Relaxed surfaces of WN18 (P-3)

Miller indices refer to the conventional cell with roughly a = 9.4 Å, c = 7.2 Å. A slab's termination, or an adsorbate's site, needn't be the most stable one. Unless it was free, the lattice is the bulk crystal's, which may come from another functional.

A (21-30) slab (144 N and 8 W atoms), relaxed in r2SCAN+rVV10 with the first 104 atoms held:
152
Lattice="7.2616 0 0 0 24.5456 0 0 0 31.8133" pbc="T T F"
N 1.274 5.609 11.585
N 2.265 19.274 11.641
N 1.274 15.369 11.691
W 0.024 1.753 11.858
N 1.167 4.515 11.864
N 1.214 19.822 11.855
N 2.265 12.466 11.956
N 2.265 22.61 11.976
N 1.104 3.356 12.193
N 1.214 12.007 12.323
N 6.157 21.55 12.401
N 1.167 16.156 12.499
N 3.251 22.751 12.527
N 6.157 13.365 12.662
N 1.104 0.661 13.078
N 4.011 15.821 13.213
N 6.094 22.415 13.241
N 1.104 17.022 13.338
N 6.048 2.019 13.417
N 5.987 5.199 13.443
N 6.157 10.67 13.547
N 4.997 1.56 13.784
N 4.997 15.961 13.764
N 6.094 9.511 13.876
W 7.238 12.273 13.882
N 6.048 18.75 13.885
N 5.987 23.203 14.049
N 4.997 19.297 14.099
N 1.167 0.367 14.247
N 4.011 1.153 14.181
N 5.987 8.417 14.154
N 6.048 16.05 14.345
N 4.011 19.845 14.253
N 1.214 13.756 14.432
N 6.094 4.893 14.53
N 3.251 9.96 14.524
N 3.251 4.107 14.595
N 1.274 21.388 14.622
N 1.274 6.602 14.728
N 2.265 10.508 14.677
N 1.214 11.055 14.892
W 0.024 17.533 14.894
N 1.167 20.295 14.9
N 2.265 3.7 14.993
N 2.265 13.844 15.013
N 1.104 19.136 15.23
N 1.274 0.061 15.333
N 1.214 3.241 15.36
N 6.157 12.784 15.438
N 1.167 7.39 15.536
N 3.251 13.985 15.564
N 6.157 4.599 15.698
N 1.104 16.441 16.115
N 4.011 7.054 16.25
N 6.094 13.649 16.277
N 1.104 8.255 16.375
N 6.048 17.798 16.453
N 5.987 20.978 16.48
N 6.157 1.904 16.583
N 4.997 7.195 16.8
N 4.997 17.339 16.82
N 6.094 0.744 16.913
W 7.238 3.507 16.919
N 6.048 9.984 16.922
N 4.997 10.531 17.136
N 5.987 14.437 17.085
N 4.011 16.932 17.218
N 5.987 24.196 17.191
N 4.011 11.079 17.289
N 1.167 16.146 17.284
N 6.048 7.283 17.382
N 1.214 4.989 17.468
N 3.251 1.194 17.561
N 3.251 19.886 17.632
N 6.094 20.672 17.566
N 2.265 1.742 17.714
N 1.274 12.622 17.659
N 1.274 22.382 17.765
N 1.214 2.289 17.928
W 0.024 8.766 17.931
N 1.167 11.529 17.937
N 2.265 5.078 18.05
N 2.265 19.48 18.03
N 1.104 10.369 18.267
N 1.274 15.84 18.37
N 1.214 19.02 18.397
N 6.157 4.018 18.475
N 3.251 5.219 18.6
N 1.167 23.169 18.573
N 6.157 20.378 18.735
N 1.104 7.674 19.152
N 6.094 4.883 19.314
N 4.011 22.834 19.286
N 1.104 24.035 19.412
N 6.048 9.032 19.49
N 6.157 17.683 19.62
N 4.997 22.974 19.837
N 4.997 8.573 19.857
N 6.094 16.524 19.95
N 6.048 1.217 19.958
W 7.238 19.286 19.956
N 5.987 5.67 20.122
N 4.997 1.765 20.173
N 5.987 15.43 20.228
N 6.012 22.574 7.319
N 6.106 22.337 8.422
N 3.285 21.507 8.549
N 1.212 24.184 8.604
N 2.272 21.151 8.924
N 1.193 20.746 9.278
N 1.133 0.407 9.435
N 6.161 22.12 9.612
N 4.082 0.047 10.056
N 1.105 1.249 10.298
N 6.042 13.819 10.366
N 6.156 19.438 10.499
N 5.036 0.178 10.667
N 6.063 2.954 10.823
N 6.126 18.271 10.798
W 7.234 21.044 10.84
N 4.985 3.467 10.988
N 3.973 3.974 11.099
N 6.045 17.168 11.051
N 6.047 0.257 11.316
N 1.219 22.518 11.385
N 6.119 13.584 11.47
N 3.247 18.719 11.48
N 3.257 12.867 11.571
N 4.004 8.172 20.242
N 4.014 2.32 20.333
N 1.143 7.455 20.344
N 6.042 23.066 20.429
N 1.215 20.782 20.498
N 3.289 17.065 20.714
N 1.217 3.871 20.762
N 2.277 17.572 20.825
N 1.135 2.768 21.015
N 1.199 18.085 20.99
W 0.027 24.541 20.973
N 2.226 20.861 21.147
N 1.106 1.601 21.314
N 1.22 7.22 21.448
N 6.156 19.79 21.516
N 3.179 20.992 21.757
N 1.101 23.465 22.201
N 6.128 20.632 22.378
N 6.069 0.293 22.536
N 4.99 24.433 22.889
N 6.049 21.401 23.209
N 3.977 24.078 23.264
N 1.156 23.247 23.391
N 1.25 23.01 24.494

A (10-11) slab (72 N and 4 W atoms), relaxed in r2SCAN+rVV10 with the first 38 atoms held:
76
Lattice="9.2773 0 0 4.6387 10.8297 0 0 0 29.4276" pbc="T T F"
N 10.183 10.125 12.646
N 6.07 10.394 12.632
N 11.308 10.267 12.662
N 12.511 10.36 12.663
N 3.311 7.054 12.757
W 9.277 0.879 12.9
N 4.665 2.408 13.039
N 1.221 2.454 13.145
N 6.731 9.604 13.262
N 7.797 2.121 13.446
N 10.392 3.588 13.537
N 3.825 7.536 13.652
N 4.122 1.652 13.808
N 7.375 8.845 13.803
N 10.345 4.67 13.889
N 7.034 5.683 13.997
N 7.349 2.543 14.482
N 3.643 0.966 14.572
N 4.379 8.095 14.563
N 0.259 0.552 14.864
N 6.567 6.104 14.946
N 10.273 7.681 14.855
N 6.882 2.964 15.431
N 3.571 3.977 15.539
N 9.794 6.995 15.62
N 11.18 10.631 15.624
N 0.813 1.111 15.776
N 3.524 5.058 15.891
N 6.119 6.525 15.982
N 11.824 9.872 16.166
N 3.417 6.192 16.283
N 9.251 6.239 16.388
W 4.639 7.767 16.527
N 1.328 1.592 16.67
N 6.044 9.116 16.764
N 12.485 9.082 16.795
N 7.247 9.209 16.766
N 8.371 9.351 16.781
N 3.445 2.173 7.326
N 3.887 2.685 8.239
N 7.259 1.358 8.559
N 4.361 3.27 9.184
N 10.29 2.758 9.432
N 6.685 1.536 9.526
N 11.285 5.823 10.148
N 9.815 2.089 10.214
N 8.181 9.934 10.17
N 3.504 0.189 10.509
N 6.106 1.689 10.576
N 2.589 5.05 10.734
N 3.408 1.33 10.89
N 9.269 1.353 11
W 4.601 2.914 11.134
N 7.201 4.349 11.317
N 8.331 4.459 11.29
N 3.18 4.231 11.406
N 5.998 4.29 11.367
N 10.736 4.416 18.022
N 5.585 4.188 18.138
N 6.715 4.298 18.111
N 7.918 4.356 18.061
W 9.315 5.733 18.294
N 4.647 7.294 18.428
N 10.508 7.317 18.537
N 2.05 3.597 18.693
N 7.81 6.957 18.851
N 10.412 8.457 18.919
N 4.101 6.558 19.213
N 2.631 2.823 19.279
N 10.374 9.543 19.258
N 7.231 7.11 19.901
N 3.626 5.888 19.996
N 9.555 5.377 20.243
N 6.657 7.288 20.868
N 10.029 5.961 21.189
N 10.471 6.474 22.102

A (01-11) slab (72 N and 4 W atoms), relaxed in r2SCAN+rVV10 with the first 34 atoms held:
76
Lattice="9.2773 0 0 -4.6387 10.8297 0 0 0 27.4751" pbc="T T F"
N 5.452 4.034 11.439
N 1.481 9.244 11.419
N -0.996 5.217 11.705
N 4.612 8.811 11.663
N -1.221 8.911 11.72
N 1.928 10.232 11.943
W 4.639 6.872 11.959
N 4.898 4.885 12.088
N 7.034 0.305 12.457
N 1.902 4.053 12.757
N -1.114 9.187 12.888
N 3.234 6.972 13.325
N 6.07 7.006 13.295
N 2.031 6.964 13.418
N 1.067 0.31 13.476
N 2.547 3.438 13.458
N 0.906 6.965 13.561
N -0.906 2.773 13.914
N -2.547 6.3 14.017
N -1.067 9.428 13.999
N 6.044 2.766 14.15
N 7.247 2.774 14.057
N 3.207 2.732 14.181
N 1.114 0.551 14.588
N -1.902 5.685 14.718
N 2.244 9.434 15.018
N 4.379 4.853 15.388
W 4.639 2.866 15.516
N 2.711 10.335 15.532
N 1.221 0.827 15.755
N 4.665 0.927 15.812
N 0.996 4.521 15.77
N 3.825 5.704 16.036
N 7.797 0.494 16.056
N -2.587 10.057 7.26
N -2.012 9.427 8.005
N 5.698 6.327 8.084
N 3.718 8.841 8.514
N 1.392 8.745 8.75
N 2.592 8.801 8.66
N -1.426 8.707 8.783
N 5.755 6.542 9.2
N 2.237 4.591 9.605
N -0.257 10.817 9.999
N 2.711 5.483 10.128
W -0.012 8.838 10.129
N 5.87 6.788 10.376
N 0.012 6.892 10.417
N -3.655 10.482 10.374
N 3.836 0.847 10.642
N 3.166 6.465 10.663
N 5.972 3.198 10.867
N -4.126 9.651 10.986
N -0.522 6.047 11.092
N 3.333 1.688 11.22
N -3.333 8.05 16.255
N 0.522 3.691 16.383
N 4.126 0.087 16.489
N 3.306 6.54 16.608
N 6.112 3.273 16.812
N 5.441 8.891 16.833
N -0.012 2.846 17.058
N 3.408 2.951 17.099
N -0.983 10.086 17.101
W 0.012 0.9 17.346
N 6.567 4.255 17.347
N 4.896 9.751 17.476
N 7.04 5.147 17.87
N 3.523 3.196 18.275
N 1.426 1.031 18.693
N 7.886 0.993 18.726
N 6.685 0.937 18.816
N 5.56 0.897 18.961
N 3.579 3.411 19.391
N 2.012 0.311 19.47
N -2.051 10.511 20.215

A (01-12) slab (144 N and 8 W atoms), relaxed in r2SCAN+rVV10 with the first 96 atoms held:
152
Lattice="9.2773 0 0 0 17.6334 0 0 0 31.2584" pbc="T T F"
N 2.244 3.955 11.626
N 7.185 9.035 11.617
N 3.417 14.777 11.634
N 5.753 5.941 11.811
N 3.733 8.262 11.848
N 2.608 8.22 11.985
N 7.846 8.142 12.09
N 1.405 8.184 12.071
N 3.311 0.72 12.254
N 6.567 15.967 12.25
N 5.966 2.27 12.387
N 2.711 4.657 12.391
N 7.872 12.44 12.57
N 1.431 12.482 12.552
N 6.669 12.404 12.656
N 5.545 12.362 12.793
N 3.524 14.683 12.83
N 5.86 5.847 13.007
N 2.092 11.589 13.024
N 7.034 16.669 13.015
N 0.026 5.924 13.092
N 5.452 2.898 13.186
N 3.158 5.437 13.192
W 0 7.862 13.402
N 8.761 4.918 13.477
N 2.737 10.789 13.503
N 8.281 3.943 13.8
N 9.018 9.793 13.887
N 3.571 14.573 13.963
N 1.067 16.363 13.987
N 4.898 3.509 14.063
N 5.635 9.359 14.15
N 1.902 2.513 14.446
W 4.639 5.441 14.548
N 5.155 8.384 14.473
N 1.481 7.865 14.758
N 8.464 10.405 14.764
N 2.547 1.713 14.926
N 4.612 7.378 14.858
N 8.056 7.456 14.943
N 6.882 14.267 14.934
N 1.114 16.252 15.119
N 8.371 0.941 15.157
N 7.247 0.898 15.294
N 3.207 0.82 15.398
N 6.044 0.862 15.379
N 1.928 8.646 15.559
N 7.95 11.032 15.563
N 1.328 12.582 15.696
N 7.349 14.968 15.7
N 3.234 5.119 15.879
N 6.07 5.16 15.86
N 2.031 5.083 15.965
N 0.906 5.04 16.101
N 8.163 7.362 16.139
N 6.731 4.268 16.333
N 2.395 9.347 16.324
N 1.221 16.159 16.315
N 4.665 16.236 16.4
N 0.813 13.209 16.495
N 7.797 15.749 16.5
W 4.639 0.54 16.71
N 7.375 3.468 16.812
N 4.122 15.23 16.786
N 3.643 14.255 17.109
N 4.379 2.471 17.196
N 8.21 7.252 17.271
N 5.706 9.041 17.296
N 0.259 13.821 17.371
N 0.996 2.038 17.458
N 0.516 1.063 17.781
N 6.541 12.825 17.755
W 0 15.753 17.857
N 6.119 0.543 18.067
N 3.825 3.083 18.072
N 9.251 0.056 18.167
N 2.244 6.945 18.243
N 7.185 12.025 18.234
N 3.417 0.134 18.252
N 5.753 8.931 18.428
N 3.733 11.253 18.466
N 2.608 11.21 18.602
N 7.846 11.132 18.707
N 1.405 11.174 18.688
N 6.567 1.324 18.867
N 3.311 3.71 18.871
N 5.966 5.261 19.004
N 2.711 7.647 19.008
N 7.872 15.43 19.188
N 1.431 15.472 19.169
N 6.669 15.394 19.273
N 3.524 0.04 19.448
N 5.545 15.352 19.41
N 7.034 2.026 19.633
N 5.86 8.837 19.624
N 2.092 14.58 19.641
N 1.057 13.466 7.384
N 2.055 17.243 7.74
N 6.845 11.327 8.32
N 2.628 16.414 8.255
N 1.113 13.313 8.51
N 8.355 15.709 8.567
N 7.23 15.623 8.69
N 3.212 15.488 8.774
N 6.029 15.537 8.756
N 1.294 9.563 9.09
N 7.33 12.02 9.081
N 1.227 13.169 9.703
N 4.648 13.259 9.766
N 0.787 10.205 9.88
N 7.799 12.794 9.879
N 4.113 12.243 10.134
W 4.626 15.198 10.096
N 3.638 11.261 10.446
N 4.382 17.12 10.577
N 5.705 6.053 10.679
N 0.238 10.835 10.751
N 0.98 16.687 10.832
N 6.54 9.834 11.135
W 0 12.763 11.234
N 0.515 15.709 11.167
N 3.825 0.104 11.449
N 6.118 15.187 11.449
N 9.259 14.701 11.562
N 0.019 8.913 19.696
N 5.452 5.877 19.81
N 3.16 8.427 19.809
W 0 10.851 20.024
N 8.763 7.906 20.092
N 2.737 13.781 20.123
N 8.297 6.927 20.427
N 9.039 12.779 20.507
N 3.572 17.562 20.579
N 4.895 6.494 20.681
N 5.64 12.353 20.812
N 5.164 11.371 21.124
W 4.651 8.416 21.163
N 1.478 10.82 21.379
N 8.49 13.409 21.378
N 4.629 10.355 21.492
N 8.05 10.445 21.555
N 1.947 11.594 22.178
N 7.983 14.051 22.169
N 3.248 8.077 22.502
N 6.066 8.127 22.484
N 2.048 7.991 22.569
N 0.922 7.905 22.691
N 8.164 10.301 22.748
N 2.432 12.287 22.939
N 6.649 7.201 23.003
N 7.223 6.371 23.519
N 8.22 10.148 23.874

A (10-10) slab (72 N and 4 W atoms), relaxed in r2SCAN+rVV10 with the first 38 atoms held:
76
Lattice="7.2616 0 0 0 9.2773 0 0 0 30.9128" pbc="T T F"
N 1.104 4.612 11.738
N 4.997 5.753 11.683
N 1.214 8.056 11.774
N 1.214 1.481 12.223
N 4.011 5.706 12.249
N 2.265 1.928 12.604
W 7.238 0 12.778
N 1.167 5.155 12.814
N 3.251 2.395 12.929
N 6.157 1.405 13.62
N 6.157 7.846 13.574
N 6.094 2.608 13.688
N 5.987 3.733 13.783
N 1.274 5.635 13.835
N 1.214 9.018 14.338
N 2.265 8.464 14.535
N 6.094 7.185 14.582
N 3.251 7.95 14.777
N 1.274 2.737 15.404
N 5.987 6.541 15.508
N 4.011 1.328 16.136
N 1.167 2.092 16.331
N 4.997 0.813 16.378
N 6.048 0.259 16.574
N 5.987 3.643 17.078
N 1.274 5.545 17.13
N 1.167 6.669 17.225
N 1.104 1.431 17.339
N 1.104 7.872 17.293
N 4.011 6.882 17.984
W 0.024 0 18.135
N 6.094 4.122 18.099
N 4.997 7.349 18.308
N 3.251 3.571 18.663
N 6.048 7.797 18.69
N 6.048 1.221 19.139
N 2.265 3.524 19.23
N 6.157 4.665 19.175
N 1.238 7.265 7.276
N 3.954 5.781 8.087
N 1.145 6.677 8.239
N 4.976 5.341 8.324
N 6.066 4.866 8.524
N 1.206 0.92 9.03
N 5.952 8.288 9.043
N 1.138 2.047 9.15
N 1.118 3.248 9.247
N 1.089 6.076 9.289
N 4.094 2.172 9.84
W 0.03 4.65 10.096
N 6.074 8.756 10.069
N 5.047 2.669 10.219
N 3.234 8.212 10.6
N 6.057 3.153 10.662
N 6.151 0.016 11.146
N 6.042 5.859 11.095
N 2.255 8.165 11.18
N 5.006 1.113 19.733
N 1.219 3.418 19.818
N 1.11 9.261 19.766
N 4.028 1.065 20.313
N 1.205 6.124 20.251
N 2.214 6.608 20.694
N 1.187 0.521 20.844
W 7.232 4.628 20.817
N 3.168 7.106 21.073
N 6.172 3.201 21.624
N 6.143 6.029 21.666
N 6.124 7.23 21.763
N 1.31 0.989 21.869
N 6.055 8.357 21.883
N 1.196 4.411 22.389
N 2.285 3.937 22.589
N 6.116 2.6 22.674
N 3.308 3.497 22.826
N 6.024 2.012 23.637

A (0001) slab (72 N and 4 W atoms), relaxed in r2SCAN+rVV10 with the first 36 atoms held:
76
Lattice="9.2773 0 0 -4.6387 8.0344 0 0 0 28.5036" pbc="T T F"
N 0.026 3.719 11.725
N -1.431 6.152 11.725
N 1.405 6.198 11.725
N 4.898 1.118 11.835
N -0.516 2.643 11.788
N 3.158 3.234 11.835
N 5.86 3.683 11.835
N 2.608 6.266 11.788
N -2.092 7.16 11.788
N 1.902 0.052 11.895
N 8.281 1.621 11.895
N 3.733 6.361 11.895
N 5.452 0.922 12.886
N 2.711 2.852 12.886
N 5.753 4.261 12.886
N 5.966 0.679 13.872
N 2.244 2.528 13.872
N 5.706 4.827 13.872
N -1.067 3.207 14.632
N 2.395 5.507 14.632
N -1.328 7.355 14.632
N -1.114 3.774 15.618
N 1.928 5.183 15.618
N -0.813 7.113 15.618
N 0.906 1.673 16.608
N -3.643 6.413 16.608
N 2.737 7.982 16.608
N 6.731 0.874 16.715
N 2.031 1.768 16.715
N -1.221 4.352 16.669
N 1.481 4.801 16.669
N 5.155 5.392 16.715
N -0.259 6.916 16.669
N 3.234 1.836 16.778
N 6.07 1.882 16.778
N 4.612 4.316 16.778
N -1.129 3.205 7.375
N 2.428 5.455 7.375
N -1.299 7.41 7.375
N -1.15 3.777 8.357
N 1.943 5.149 8.357
N -0.792 7.142 8.357
N 0.909 1.68 9.305
N -3.638 6.407 9.305
N 2.729 7.981 9.305
N 6.723 0.872 9.429
N 2.032 1.776 9.429
N -1.233 4.363 9.41
N 1.476 4.785 9.41
N 5.161 5.386 9.429
N -0.244 6.92 9.41
N 3.234 1.843 9.514
N 6.064 1.879 9.514
N 4.618 4.312 9.514
W 4.639 2.678 10.604
W 0 5.356 10.635
W 4.639 2.678 17.869
W 0 5.356 17.9
N 0.021 3.722 18.989
N -1.426 6.156 18.989
N 1.405 6.191 18.989
N 4.882 1.114 19.094
N -0.522 2.648 19.074
N 3.162 3.249 19.094
N 5.871 3.671 19.094
N 2.606 6.258 19.074
N -2.084 7.162 19.074
N 1.91 0.053 19.199
N 8.276 1.627 19.199
N 3.73 6.354 19.199
N 5.431 0.892 20.146
N 2.696 2.885 20.146
N 5.789 4.257 20.146
N 5.938 0.625 21.129
N 2.211 2.58 21.129
N 5.767 4.83 21.129
